Relaxed surfaces of TbScSe2 (Fd-3m)

Miller indices refer to the conventional cell with roughly a = 11.2 Å. A slab's termination, or an adsorbate's site, needn't be the most stable one. Unless it was free, the lattice is the bulk crystal's, which may come from another functional.

A (100) slab (8 Sc, 16 Se and 8 Tb atoms), relaxed in r2SCAN with the first 16 atoms held:
32
Lattice="7.9411 0 0 0 7.9411 0 0 0 23.9282" pbc="T T F"
Se 0.089 0 10.498
Se 3.882 0 10.498
Sc 1.985 1.985 10.56
Tb 5.956 1.985 10.56
Se 0.089 3.971 10.623
Se 3.882 3.971 10.623
Sc 1.985 5.956 10.56
Tb 5.956 5.956 10.56
Se 1.985 2.074 13.305
Se 1.985 5.867 13.305
Tb 0 0 13.368
Tb 3.971 0 13.368
Se 5.956 2.074 13.431
Sc 0 3.971 13.368
Sc 3.971 3.971 13.368
Se 5.956 5.867 13.431
Se 5.956 1.893 7.524
Se 5.956 6.048 7.524
Se 1.985 1.903 7.636
Se 1.985 6.038 7.636
Sc 4.002 0 7.941
Sc 7.91 0 7.941
Tb 4.003 3.971 7.909
Tb 7.908 3.971 7.909
Tb 1.985 1.953 16.019
Sc 5.956 1.954 15.987
Tb 1.985 5.988 16.019
Sc 5.956 5.987 15.987
Se 4.052 3.971 16.292
Se 7.859 3.971 16.292
Se 4.063 0 16.404
Se 7.849 0 16.404
